Relaxed structures from a DFT study of interstitial H near the interface of SiO2 on Si(110)

They can include metastable forms and reference structures, such as a clean host or a free molecule. Learned potentials proposed many of the starting structures, and made any amorphous part.

A periodic cell (H7O73Si152, charge -1), relaxed in r2SCAN:
232
Lattice="10.8886 0 0 0 11.5491 0 -0.1241 0.8352 31.0585" pbc="T T T"
Si 1.387 0.373 0.465
Si 1.519 4.109 0.521
Si 7.905 2.168 0.631
Si 7.941 6.087 0.635
Si 2.843 6.077 0.672
Si 1.455 7.959 0.691
Si 2.681 9.953 0.691
Si 2.862 2.184 0.765
Si 6.69 8.06 0.846
Si 8.069 9.958 0.809
Si 6.607 0.222 0.854
Si 6.652 4.142 0.864
Si 9.502 2.199 2.427
Si 0.02 4.126 2.423
Si 9.515 6.055 2.442
Si 0.034 0.312 2.477
Si 10.872 7.981 2.55
Si 9.544 9.941 2.623
Si 4.062 6.064 2.688
Si 3.967 9.911 2.671
Si 5.32 0.273 2.777
Si 4.027 2.231 2.78
Si 5.381 4.136 2.796
Si 5.369 8.023 2.762
Si 8.178 2.213 4.439
Si 8.18 6.06 4.45
Si 1.276 0.296 4.504
Si 1.278 4.14 4.465
Si 2.644 6.06 4.549
Si 1.288 7.981 4.528
Si 8.17 9.914 4.547
Si 6.809 0.288 4.574
Si 2.624 2.217 4.617
Si 6.829 4.137 4.599
Si 6.816 7.987 4.588
Si 2.627 9.916 4.572
Si 9.492 2.207 6.41
Si 10.842 4.139 6.419
Si 9.489 6.064 6.422
Si 5.417 0.289 6.476
Si 10.851 0.287 6.456
Si 4.048 2.216 6.488
Si 5.424 4.136 6.489
Si 4.048 6.055 6.454
Si 5.416 7.981 6.483
Si 10.848 7.982 6.47
Si 4.047 9.91 6.462
Si 9.497 9.911 6.484
Si 8.13 2.208 8.347
Si 1.336 0.282 8.378
Si 6.766 0.283 8.4
Si 2.695 2.21 8.406
Si 1.329 4.133 8.35
Si 6.77 4.133 8.41
Si 2.698 6.055 8.383
Si 8.127 6.061 8.355
Si 1.339 7.98 8.387
Si 6.763 7.982 8.414
Si 2.702 9.907 8.401
Si 8.126 9.906 8.397
Si -0.026 0.277 10.303
Si 5.412 0.28 10.325
Si 4.05 2.206 10.33
Si 9.498 2.202 10.271
Si -0.032 4.133 10.278
Si 5.414 4.131 10.332
Si 4.053 6.056 10.315
Si 9.497 6.06 10.276
Si -0.02 7.979 10.317
Si 5.415 7.981 10.346
Si 4.052 9.903 10.339
Si 9.503 9.9 10.309
Si 2.678 2.202 12.24
Si 8.14 2.199 12.199
Si 1.326 4.135 12.21
Si 6.784 4.13 12.245
Si 2.696 6.056 12.235
Si 8.145 6.058 12.207
Si 8.156 9.899 12.238
Si 1.326 11.818 12.239
Si 6.785 11.815 12.235
Si 1.332 7.98 12.261
Si 6.782 7.986 12.273
Si 2.697 9.903 12.273
Si 4.068 2.184 14.134
Si 9.521 2.193 14.101
Si -0.025 4.125 14.137
Si 4.079 6.068 14.145
Si 9.5 6.061 14.127
Si 5.412 4.114 14.163
Si -0.018 7.977 14.201
Si 5.416 7.993 14.208
Si 4.037 9.904 14.228
Si 9.498 9.891 14.176
Si -0.022 11.816 14.17
Si 5.419 11.823 14.152
Si 8.213 2.2 16.033
Si 1.458 4.105 15.974
Si 8.078 6.05 15.997
Si 2.773 2.164 16.079
Si 6.786 4.093 16.071
Si 2.718 6.063 16.05
Si 8.078 9.902 16.061
Si 1.327 11.846 16.111
Si 6.785 11.854 16.063
Si 1.302 7.966 16.171
Si 6.703 7.984 16.19
Si 2.676 9.896 16.189
Si 9.506 5.934 17.82
Si 9.636 2.325 17.936
Si 0.181 4.187 17.882
Si 4.124 2.178 18.025
Si 5.462 4.106 18.033
Si 4.031 5.976 17.995
Si 10.684 7.956 18.022
Si 9.421 9.955 17.961
Si -0.047 11.816 18.041
Si 5.465 11.795 18.01
Si 5.294 7.93 18.162
Si 4 9.972 18.178
O 8.581 2.753 19.135
O 8.586 5.511 19.131
H 3.22 2.183 19.215
O 1.006 4.324 19.323
O 6.444 11.712 19.333
O 6.371 4.129 19.42
O 3.108 5.915 19.356
O 8.545 10.086 19.359
O 0.865 11.603 19.397
O 6.149 7.654 19.563
O 3.142 10.296 19.564
Si 7.961 4.135 19.724
Si 1.906 5.316 20.249
Si 0.282 7.918 20.313
Si 7.438 10.839 20.26
Si 1.768 10.663 20.364
O 1.034 6.558 20.801
O 1.069 9.263 20.753
H 9.845 7.946 20.956
Si 6.161 8.151 21.099
O 6.655 9.693 21.088
O 8.333 4.118 21.269
O 8.095 11.871 21.314
O 2.485 4.51 21.513
O 1.936 11.473 21.738
O 4.68 8.127 21.762
O 7.073 7.193 22.048
O 3.074 2.096 22.405
O 4.946 3.959 22.375
Si 3.352 3.68 22.575
Si 8.752 4.591 22.738
Si 7.698 0.805 22.809
O 6.624 2.003 22.791
O 9.239 6.141 22.815
Si 2.068 0.964 22.968
O 9.966 3.684 23.267
Si 8.159 7.269 23.274
Si 6.096 3.405 23.391
Si 4.494 8.282 23.367
O 8.457 8.867 23.442
O 0.693 1.657 23.471
O 9.032 1.228 23.587
O 7.373 4.381 23.579
O 7.003 11.134 23.574
O 3.308 9.302 23.685
Si 10.193 2.261 24.005
O 4.116 6.834 23.994
O 5.877 8.845 24.005
O 2.965 4.028 24.117
Si 7.25 9.681 24.202
O 2.66 11.732 24.255
O 0.88 9.717 24.381
Si 2.398 10.183 24.684
O 5.383 3.257 24.841
O 7.837 6.84 24.821
H 0.198 9.963 25.013
Si 3.951 3.789 25.401
Si 3.629 6.681 25.542
O 10.076 2.493 25.608
O 2.028 6.906 25.653
O 7.606 9.895 25.763
O 10.285 7.082 25.907
O 9.012 4.838 26.104
O 4.082 5.24 26.114
Si 8.799 6.44 26.072
O 2.814 9.959 26.24
O 4.392 7.852 26.342
H 6.778 12.243 26.328
O 3.372 2.699 26.406
H 0.165 11.044 26.4
Si 0.801 6.95 26.706
Si 9.403 3.413 26.769
Si 6.776 10.859 26.798
O 5.267 10.32 26.857
Si 4.062 9.282 27.026
O 1.372 1.348 27.332
O 8.047 2.786 27.403
O 8.118 7.008 27.42
O 0.88 5.64 27.616
O 0.967 8.184 27.717
Si 0.392 11.694 27.71
Si 2.623 2.24 27.764
O 10.39 3.57 28.032
O 9.749 11.99 28.194
O 7.412 10.744 28.278
O 2.128 3.566 28.54
O 9.657 9.394 28.547
Si 0.748 4.396 28.629
O 3.867 8.933 28.595
O 3.665 1.403 28.679
O 7.274 4.941 28.687
O 1.087 10.584 28.684
O 5.849 2.798 28.833
Si 7.364 3.341 28.765
Si 7.378 6.536 28.772
Si 0.349 9.149 28.839
O 5.886 7.168 28.851
Si 8.9 10.796 28.891
Si 4.745 8.028 29.621
Si 4.747 2.015 29.713
O 0.547 1.434 30.147
O 8.22 2.923 30.085
O 8.266 6.946 30.08
O 0.537 4.905 30.151
O 0.503 8.577 30.332
O 3.736 7.042 30.419
O 8.825 10.945 30.488
O 5.51 0.876 30.571
O 5.512 9.02 30.637
H 3.517 10.69 30.626
O 3.989 3.023 30.723
H 5.56 5.043 30.798

A periodic cell (H7O73Si152, charge -1), relaxed in r2SCAN:
232
Lattice="10.8886 0 0 0 11.5491 0 -0.1241 0.8352 31.0585" pbc="T T T"
Si 1.526 4.099 0.52
Si 1.536 0.327 0.615
Si 7.939 2.155 0.627
Si 7.967 6.089 0.623
Si 1.451 7.905 0.631
Si 2.869 6.042 0.684
Si 2.744 9.871 0.691
Si 6.632 0.211 0.831
Si 2.927 2.216 0.77
Si 6.69 4.133 0.84
Si 6.68 8.034 0.834
Si 8.068 9.924 0.792
Si 9.514 2.195 2.431
Si 0.035 4.114 2.422
Si 9.528 6.043 2.435
Si 0.026 0.294 2.482
Si 0.01 7.959 2.524
Si 9.547 9.905 2.606
Si 4.073 6.043 2.702
Si 4.002 9.884 2.686
Si 5.354 0.252 2.763
Si 4.069 2.216 2.791
Si 5.416 4.127 2.775
Si 5.39 7.994 2.765
Si 8.194 2.194 4.444
Si 8.202 6.044 4.447
Si 1.302 0.279 4.498
Si 1.293 4.125 4.464
Si 1.304 7.963 4.514
Si 8.193 9.897 4.547
Si 6.827 0.268 4.571
Si 2.644 2.206 4.612
Si 6.848 4.123 4.591
Si 2.66 6.042 4.558
Si 6.838 7.969 4.587
Si 2.645 9.895 4.571
Si -0.024 0.272 6.448
Si 9.507 2.193 6.413
Si 10.858 4.123 6.417
Si 9.505 6.049 6.419
Si 5.433 0.273 6.472
Si 4.065 2.2 6.487
Si 5.442 4.121 6.482
Si 4.065 6.04 6.457
Si -0.023 7.966 6.46
Si 5.435 7.967 6.482
Si 4.063 9.894 6.462
Si 9.514 9.894 6.483
Si 8.143 2.194 8.347
Si 1.344 4.12 8.348
Si 1.352 0.269 8.371
Si 6.78 0.269 8.398
Si 2.711 2.197 8.403
Si 6.784 4.119 8.406
Si 2.714 6.042 8.383
Si 8.141 6.048 8.352
Si 1.353 7.966 8.381
Si 6.777 7.969 8.414
Si 2.716 9.892 8.398
Si 8.141 9.892 8.395
Si 4.062 2.193 10.328
Si 9.51 2.19 10.269
Si -0.02 4.122 10.273
Si 5.426 4.119 10.328
Si 4.066 6.044 10.313
Si 9.508 6.048 10.272
Si -0.008 7.967 10.311
Si 5.428 7.97 10.346
Si 4.064 9.89 10.337
Si 9.516 9.888 10.307
Si -0.014 11.814 10.296
Si 5.424 11.816 10.321
Si 2.687 2.191 12.235
Si 8.149 2.188 12.195
Si 1.337 4.125 12.203
Si 6.794 4.119 12.241
Si 2.706 6.046 12.23
Si 8.154 6.048 12.203
Si 8.167 9.888 12.235
Si 1.336 11.808 12.234
Si 6.795 11.803 12.231
Si 1.341 7.969 12.256
Si 6.792 7.977 12.274
Si 2.706 9.892 12.269
Si 4.076 2.174 14.131
Si 9.528 2.185 14.096
Si -0.018 4.116 14.127
Si 4.088 6.06 14.138
Si 9.507 6.053 14.122
Si 5.426 11.812 14.146
Si 5.419 4.105 14.159
Si -0.01 7.968 14.197
Si 5.424 7.986 14.211
Si 4.042 9.895 14.224
Si 9.506 9.882 14.174
Si -0.015 11.807 14.165
Si 8.217 2.19 16.026
Si 1.466 4.097 15.959
Si 8.079 6.045 15.987
Si 2.723 6.057 16.037
Si 2.778 2.155 16.075
Si 6.791 4.086 16.067
Si 8.086 9.894 16.058
Si 1.328 11.838 16.109
Si 6.793 11.845 16.055
Si 1.305 7.959 16.17
Si 6.707 7.979 16.197
Si 2.679 9.89 16.183
Si 9.509 5.931 17.807
Si 9.638 2.315 17.931
Si 0.176 4.18 17.859
Si 4.13 2.171 18.021
Si 5.463 4.103 18.031
Si 4.033 5.976 17.982
Si 10.692 7.947 18.028
Si 9.423 9.942 17.966
Si -0.045 11.803 18.048
Si 5.474 11.791 18.003
Si 5.288 7.931 18.173
Si 4.003 9.973 18.172
O 8.582 2.754 19.12
O 8.583 5.509 19.11
H 3.221 2.173 19.206
O 1.002 4.319 19.29
O 3.085 5.929 19.321
O 6.46 11.711 19.315
O 6.376 4.126 19.411
O 8.534 10.066 19.351
O 0.872 11.587 19.39
O 3.151 10.306 19.548
O 6.099 7.662 19.591
Si 7.966 4.134 19.72
Si 1.903 5.304 20.224
Si 0.294 7.91 20.327
Si 7.44 10.835 20.263
Si 1.784 10.661 20.374
O 1.099 9.247 20.734
O 1.026 6.533 20.796
H 9.853 7.952 20.957
Si 6.1 8.177 21.131
O 6.639 9.705 21.087
O 8.35 4.121 21.258
O 8.111 11.871 21.297
O 2.504 4.465 21.446
O 1.958 11.48 21.726
O 4.614 8.202 21.771
O 6.997 7.198 22.07
O 4.962 3.972 22.335
O 3.128 2.069 22.401
Si 3.371 3.656 22.525
O 6.611 2.003 22.737
Si 8.766 4.611 22.728
Si 7.727 0.84 22.787
O 9.197 6.176 22.787
Si 2.108 0.941 22.991
O 10.023 3.762 23.248
Si 8.111 7.286 23.273
O 0.739 1.712 23.414
Si 6.102 3.403 23.353
Si 4.423 8.358 23.389
O 8.407 8.875 23.431
O 9.045 1.356 23.52
O 7.393 4.359 23.57
O 7.071 11.184 23.6
O 3.214 9.293 23.77
Si 10.252 2.317 23.96
O 2.96 4.06 24.047
O 4.158 6.862 23.992
O 5.828 8.936 23.979
Si 7.23 9.711 24.201
O 2.688 11.732 24.271
O 0.743 9.859 24.707
O 5.37 3.258 24.801
O 7.817 6.843 24.824
Si 2.241 10.197 24.776
Si 3.932 3.804 25.328
Si 3.644 6.698 25.522
O 10.157 2.57 25.567
O 2.042 6.913 25.623
H 10.229 11.008 25.552
O 7.519 9.867 25.781
O 10.28 7.124 25.901
H 9.738 11.49 25.864
O 9.019 4.877 26.121
O 4.064 5.231 26.083
Si 8.805 6.481 26.06
O 3.298 2.692 26.298
O 2.914 10.038 26.297
H 6.584 12.207 26.254
O 4.403 7.833 26.375
Si 9.475 3.454 26.732
Si 0.818 7.084 26.652
Si 6.741 10.86 26.806
Si 4.052 9.254 27.08
O 5.33 10.212 27.164
O 8.158 2.781 27.417
O 8.124 7.043 27.418
O 1.381 1.345 27.575
O 1.032 8.336 27.641
Si 2.662 2.309 27.714
O 0.886 5.822 27.671
O 10.488 3.63 27.989
O 7.52 10.947 28.225
O 9.888 12.087 28.419
O 2.195 3.669 28.475
O 9.711 9.463 28.49
O 3.739 1.51 28.633
Si 0.815 4.514 28.574
O 3.788 8.806 28.639
O 7.417 4.944 28.733
Si 7.481 3.344 28.772
Si 7.425 6.545 28.771
Si 0.39 9.206 28.806
Si 0.575 12.15 28.751
O 5.953 2.843 28.868
O 5.908 7.105 28.879
O 1.141 10.641 28.927
Si 8.961 10.841 28.88
Si 4.745 7.957 29.621
Si 4.813 2.068 29.693
O 8.323 2.897 30.103
O 0.577 4.882 30.143
O 8.303 6.995 30.081
O 0.733 1.362 30.182
O 0.507 8.518 30.275
O 3.795 6.943 30.468
O 8.861 10.877 30.497
O 5.52 0.895 30.558
O 5.498 8.979 30.632
H 3.569 10.712 30.615
O 4.028 3.051 30.716
H 5.602 5.021 30.774

A periodic cell (H7O73Si152, charge +1), relaxed in r2SCAN:
232
Lattice="10.8886 0 0 0 11.5491 0 -0.1241 0.8352 31.0585" pbc="T T T"
Si 7.945 2.17 0.635
Si 1.52 4.092 0.56
Si 7.966 6.093 0.641
Si 1.539 0.312 0.697
Si 2.865 6.044 0.689
Si 1.458 7.911 0.672
Si 2.762 9.869 0.74
Si 6.654 0.212 0.831
Si 2.923 2.209 0.802
Si 8.083 9.919 0.807
Si 6.685 4.14 0.852
Si 6.686 8.038 0.867
Si 9.511 2.199 2.445
Si 0.025 4.118 2.444
Si 9.524 6.048 2.45
Si 0.016 0.296 2.527
Si 0.004 7.962 2.543
Si 9.546 9.906 2.627
Si 4.075 6.04 2.704
Si 4.023 9.886 2.72
Si 5.373 0.254 2.764
Si 4.08 2.214 2.808
Si 5.417 4.128 2.789
Si 5.395 7.989 2.79
Si 1.304 0.281 4.528
Si 8.191 2.197 4.46
Si 1.297 4.127 4.478
Si 8.201 6.044 4.464
Si 1.306 7.966 4.528
Si 6.83 0.272 4.585
Si 2.646 2.206 4.625
Si 6.848 4.126 4.605
Si 2.659 6.044 4.562
Si 6.839 7.967 4.611
Si 2.646 9.898 4.591
Si 8.188 9.898 4.563
Si 9.507 2.196 6.426
Si 10.856 4.124 6.429
Si 9.507 6.05 6.433
Si 5.429 0.275 6.483
Si 10.86 0.274 6.468
Si 4.065 2.203 6.5
Si 5.438 4.123 6.492
Si 4.063 6.042 6.464
Si -0.025 7.969 6.471
Si 5.429 7.967 6.498
Si 4.063 9.896 6.48
Si 9.513 9.895 6.495
Si 1.349 0.271 8.386
Si 6.777 0.272 8.406
Si 2.704 2.199 8.411
Si 8.137 2.197 8.356
Si 1.342 4.122 8.357
Si 6.781 4.122 8.413
Si 2.707 6.044 8.387
Si 8.136 6.05 8.361
Si 1.35 7.969 8.389
Si 6.774 7.97 8.426
Si 2.709 9.895 8.41
Si 8.134 9.894 8.402
Si 4.057 2.196 10.332
Si 9.505 2.193 10.277
Si -0.029 4.124 10.278
Si 5.417 4.121 10.33
Si 4.06 6.046 10.315
Si 9.503 6.051 10.279
Si -0.016 7.97 10.315
Si 4.059 9.893 10.345
Si 9.51 9.891 10.31
Si -0.023 11.817 10.306
Si 5.415 11.819 10.326
Si 5.419 7.971 10.352
Si 2.677 2.194 12.236
Si 8.139 2.19 12.2
Si 1.328 4.127 12.207
Si 6.787 4.121 12.239
Si 2.694 6.048 12.228
Si 8.143 6.05 12.205
Si 8.155 9.892 12.233
Si 1.328 11.812 12.241
Si 6.787 11.807 12.233
Si 1.334 7.972 12.256
Si 6.784 7.979 12.276
Si 2.695 9.896 12.272
Si 4.065 2.177 14.129
Si 9.514 2.187 14.105
Si -0.033 4.117 14.127
Si 5.407 4.107 14.149
Si 4.08 6.063 14.13
Si 9.497 6.054 14.122
Si 5.415 11.817 14.146
Si -0.027 7.971 14.189
Si 5.412 7.989 14.207
Si 4.035 9.899 14.223
Si 9.495 9.887 14.166
Si -0.028 11.811 14.168
Si 8.2 2.194 16.036
Si 1.45 4.099 15.958
Si 8.069 6.047 15.988
Si 2.707 6.059 16.021
Si 8.074 9.9 16.047
Si 2.76 2.157 16.068
Si 6.778 4.09 16.055
Si 1.314 11.841 16.112
Si 6.775 11.847 16.06
Si 1.298 7.961 16.152
Si 6.704 7.983 16.187
Si 2.663 9.893 16.173
Si 9.498 5.935 17.809
Si 9.623 2.325 17.938
Si 0.166 4.185 17.859
Si 9.413 9.95 17.947
Si 4.106 2.175 18.012
Si 5.437 4.105 18
Si 4.018 5.982 17.955
Si 10.683 7.956 18.003
Si -0.062 11.815 18.047
Si 5.439 11.788 17.998
Si 5.277 7.931 18.143
Si 3.977 9.962 18.159
O 8.582 5.519 19.13
H 3.203 2.185 19.204
O 8.588 2.764 19.157
O 0.991 4.329 19.3
O 3.079 5.956 19.31
O 8.513 10.053 19.336
O 6.414 11.697 19.328
O 6.351 4.133 19.384
O 0.842 11.599 19.415
O 6.082 7.652 19.581
O 3.108 10.254 19.551
Si 7.934 4.147 19.7
Si 1.896 5.331 20.201
Si 7.419 10.822 20.232
Si 0.268 7.91 20.29
Si 1.749 10.642 20.355
O 1.024 6.555 20.799
O 1.026 9.262 20.794
H 9.826 7.923 20.931
Si 6.099 8.17 21.102
O 6.649 9.692 21.101
O 8.229 4.152 21.269
O 8.096 11.859 21.274
O 2.514 4.511 21.443
O 1.946 11.442 21.747
O 4.622 8.204 21.786
O 6.976 7.193 22.081
O 3.125 2.096 22.349
O 4.978 3.989 22.357
Si 3.38 3.689 22.494
Si 8.73 4.607 22.706
Si 7.706 0.817 22.752
O 6.626 2.009 22.76
O 9.191 6.162 22.813
Si 2.115 0.978 22.924
O 9.99 3.72 23.176
Si 8.097 7.277 23.257
O 0.738 1.688 23.424
Si 6.11 3.405 23.37
Si 4.454 8.33 23.389
O 8.424 8.869 23.423
O 9.056 1.256 23.508
O 7.409 4.344 23.636
O 7.023 11.169 23.564
O 3.219 9.282 23.767
Si 10.219 2.288 23.885
O 2.952 4.041 24.032
O 4.125 6.857 24.005
O 5.825 8.92 24.037
H 0.381 9.664 23.993
Si 7.234 9.712 24.179
O 2.699 11.776 24.24
O 5.364 3.247 24.816
O 7.797 6.863 24.824
O 0.837 9.913 24.8
Si 2.419 10.266 24.77
Si 3.918 3.788 25.311
O 10.077 2.556 25.507
Si 3.6 6.674 25.527
O 1.986 6.871 25.617
O 7.623 9.921 25.737
O 10.252 7.239 25.886
O 4.017 5.21 26.088
Si 8.784 6.566 26.068
O 9.096 4.961 26.166
O 3.265 2.664 26.274
O 2.918 10.086 26.304
H 6.656 12.232 26.272
O 4.316 7.83 26.384
Si 9.395 3.475 26.626
Si 0.778 7.096 26.651
Si 6.799 10.866 26.777
O 5.365 10.205 27.015
Si 4.077 9.268 27.086
O 8.166 2.833 27.429
O 8.107 7.101 27.425
O 1.089 8.323 27.637
O 1.297 1.489 27.668
Si 2.708 2.345 27.731
H 0.281 2.593 27.696
O 0.704 5.816 27.655
O 10.653 3.478 27.832
O 7.542 10.891 28.212
O 2.252 3.751 28.425
O 9.916 12.05 28.407
O 9.77 9.455 28.461
O 3.734 1.501 28.63
Si 0.877 4.567 28.6
O 3.831 8.899 28.646
O 7.386 4.982 28.667
O 5.928 2.854 28.848
Si 7.443 3.391 28.788
Si 7.4 6.585 28.781
Si 0.442 9.196 28.814
Si 0.584 12.106 28.836
O 5.885 7.149 28.863
O 1.217 10.634 28.858
Si 8.976 10.799 28.892
Si 4.739 7.994 29.646
Si 4.815 2.066 29.713
O 8.322 2.954 30.083
O 0.559 4.841 30.138
O 8.29 7 30.08
O 0.719 1.319 30.241
O 0.55 8.536 30.276
O 3.745 6.976 30.425
O 5.542 0.896 30.543
O 8.881 10.837 30.494
H 3.554 10.736 30.635
O 3.991 3.041 30.698
O 5.497 8.99 30.662
H 5.611 5.023 30.768

A periodic cell (H7O73Si152, charge +1), relaxed in r2SCAN:
232
Lattice="10.8886 0 0 0 11.5491 0 -0.1241 0.8352 31.0585" pbc="T T T"
Si 7.899 2.153 0.618
Si 1.516 4.122 0.56
Si 7.954 6.068 0.627
Si 1.531 0.34 0.652
Si 2.864 6.066 0.686
Si 1.436 7.921 0.667
Si 2.736 9.881 0.719
Si 6.609 0.199 0.832
Si 2.913 2.232 0.785
Si 6.656 4.132 0.849
Si 6.691 8.031 0.844
Si 8.066 9.928 0.805
Si 9.489 2.205 2.421
Si 0.019 4.121 2.444
Si 9.512 6.045 2.443
Si 0.002 0.307 2.492
Si -0.011 7.963 2.542
Si 9.537 9.913 2.618
Si 4.07 6.054 2.701
Si 4.003 9.887 2.705
Si 5.349 0.254 2.772
Si 4.064 2.219 2.798
Si 5.402 4.133 2.791
Si 5.396 7.998 2.772
Si 1.295 0.287 4.504
Si 8.184 2.202 4.45
Si 1.287 4.132 4.479
Si 8.193 6.05 4.46
Si 1.294 7.969 4.527
Si 6.821 0.277 4.583
Si 2.636 2.211 4.619
Si 6.84 4.131 4.604
Si 2.653 6.051 4.56
Si 6.833 7.977 4.602
Si 2.635 9.9 4.583
Si 8.184 9.906 4.561
Si 9.503 2.201 6.419
Si 10.853 4.131 6.431
Si 9.501 6.056 6.432
Si 5.426 0.281 6.485
Si 10.858 0.28 6.457
Si 4.06 2.208 6.496
Si 5.434 4.129 6.495
Si 4.059 6.049 6.463
Si 5.427 7.975 6.494
Si 10.858 7.974 6.474
Si 4.057 9.903 6.474
Si 9.511 9.903 6.495
Si 1.35 0.279 8.38
Si 6.777 0.278 8.409
Si 2.706 2.206 8.414
Si 8.138 2.203 8.355
Si 1.342 4.129 8.359
Si 6.781 4.128 8.417
Si 2.709 6.051 8.391
Si 8.135 6.056 8.365
Si 1.351 7.975 8.392
Si 6.774 7.978 8.424
Si 2.711 9.902 8.411
Si 8.136 9.902 8.406
Si 4.062 2.203 10.338
Si 9.509 2.2 10.277
Si -0.024 4.131 10.283
Si 5.424 4.128 10.34
Si 4.066 6.054 10.32
Si 9.507 6.058 10.285
Si -0.011 7.977 10.322
Si 4.063 9.901 10.348
Si 9.515 9.899 10.316
Si -0.017 11.825 10.306
Si 5.421 11.826 10.335
Si 5.425 7.979 10.355
Si 2.686 2.202 12.246
Si 8.149 2.197 12.205
Si 1.336 4.135 12.212
Si 2.704 6.056 12.237
Si 8.155 6.058 12.217
Si 8.167 9.9 12.245
Si 1.336 11.819 12.243
Si 6.797 11.814 12.245
Si 6.797 4.129 12.252
Si 1.341 7.98 12.265
Si 6.795 7.987 12.281
Si 2.704 9.903 12.28
Si 4.08 2.186 14.141
Si 9.528 2.194 14.108
Si -0.018 4.125 14.136
Si 4.093 6.071 14.141
Si 9.509 6.063 14.14
Si 5.421 4.116 14.169
Si -0.01 7.979 14.206
Si 5.425 7.998 14.213
Si 4.047 9.907 14.231
Si 9.509 9.895 14.184
Si -0.012 11.819 14.177
Si 5.428 11.824 14.163
Si 8.214 2.2 16.038
Si 1.473 4.107 15.963
Si 2.732 6.065 16.042
Si 8.078 6.054 16.007
Si 2.788 2.168 16.088
Si 6.79 4.096 16.083
Si 8.086 9.909 16.067
Si 1.342 11.851 16.118
Si 6.786 11.855 16.082
Si 1.319 7.969 16.171
Si 6.713 7.993 16.195
Si 2.688 9.902 16.192
Si 9.508 5.938 17.826
Si 9.644 2.324 17.93
Si 0.178 4.192 17.854
Si 4.133 2.187 18.042
Si 4.045 5.988 17.984
Si 10.691 7.963 18.014
Si 9.431 9.964 17.966
Si -0.035 11.821 18.047
Si 5.472 11.803 18.041
Si 5.475 4.114 18.053
Si 5.297 7.945 18.159
Si 4.001 9.978 18.186
O 8.601 2.747 19.145
H 3.22 2.192 19.226
O 8.621 5.507 19.163
O 1.001 4.337 19.295
O 3.091 5.966 19.328
O 6.395 4.136 19.439
O 8.564 10.1 19.374
O 0.858 11.606 19.423
O 6.453 11.722 19.371
O 6.129 7.681 19.584
O 3.122 10.264 19.575
Si 7.987 4.127 19.733
Si 1.898 5.338 20.203
Si 0.269 7.915 20.299
Si 7.464 10.852 20.278
Si 1.755 10.646 20.369
O 1.025 6.559 20.805
O 1.033 9.264 20.801
H 9.829 7.93 20.943
Si 6.14 8.185 21.109
O 6.693 9.706 21.128
O 8.366 4.082 21.289
O 8.138 11.876 21.345
O 2.499 4.507 21.445
O 4.655 8.212 21.779
O 1.93 11.437 21.77
O 7.008 7.197 22.082
O 4.959 3.963 22.348
O 3.092 2.095 22.369
Si 3.361 3.686 22.496
Si 8.752 4.589 22.749
Si 7.721 0.82 22.824
O 6.627 1.999 22.803
O 9.213 6.147 22.821
Si 2.096 0.97 22.948
Si 8.117 7.259 23.273
Si 6.094 3.406 23.372
O 9.969 3.718 23.353
Si 4.468 8.328 23.38
O 0.719 1.666 23.472
O 8.441 8.852 23.461
O 7.371 4.375 23.594
O 7.034 11.152 23.602
O 9.028 1.274 23.657
O 3.233 9.287 23.751
H 0.394 9.609 23.935
Si 10.23 2.274 24.015
O 2.938 4.061 24.031
O 4.123 6.859 23.995
O 5.837 8.905 24.042
Si 7.245 9.69 24.208
O 2.695 11.773 24.263
O 0.82 9.924 24.736
O 5.347 3.268 24.821
O 7.804 6.826 24.828
Si 2.408 10.247 24.752
Si 3.908 3.824 25.306
Si 3.601 6.702 25.523
O 1.996 6.928 25.613
O 10.247 2.479 25.675
O 7.602 9.898 25.774
O 10.26 7.146 25.892
O 9.075 4.854 26.093
O 4.006 5.235 26.093
Si 8.794 6.461 26.058
O 3.236 2.701 26.272
O 2.865 10.054 26.298
H 6.686 12.245 26.253
O 4.345 7.854 26.363
Si 0.785 7.059 26.669
H 0.662 1.661 26.769
Si 9.453 3.445 26.764
Si 6.77 10.881 26.772
O 5.305 10.278 26.974
Si 4.062 9.281 27.07
O 8.119 2.779 27.394
O 8.123 6.995 27.421
O 1.284 1.381 27.496
O 1.022 8.323 27.637
Si 2.69 2.381 27.724
O 0.828 5.79 27.661
O 10.468 3.587 28.026
O 7.474 10.894 28.231
O 9.855 12.056 28.359
O 2.145 3.675 28.478
O 9.705 9.458 28.47
O 3.635 1.465 28.632
Si 0.758 4.524 28.623
O 3.834 8.903 28.628
Si 7.387 3.324 28.746
O 7.282 4.919 28.665
O 5.869 2.764 28.785
Si 7.377 6.519 28.768
O 5.883 7.146 28.843
Si 0.379 9.19 28.812
O 1.143 10.645 28.841
Si 0.499 12.106 28.819
Si 8.916 10.806 28.889
Si 4.742 7.995 29.629
Si 4.764 2.025 29.697
O 8.239 2.894 30.064
O 8.274 6.928 30.066
O 0.759 1.381 30.151
O 0.549 4.896 30.17
O 0.504 8.556 30.282
O 3.746 6.994 30.422
O 8.868 10.895 30.49
O 5.482 0.868 30.55
O 5.506 8.996 30.636
H 3.527 10.719 30.613
O 3.973 3.038 30.67
H 5.57 5.029 30.775
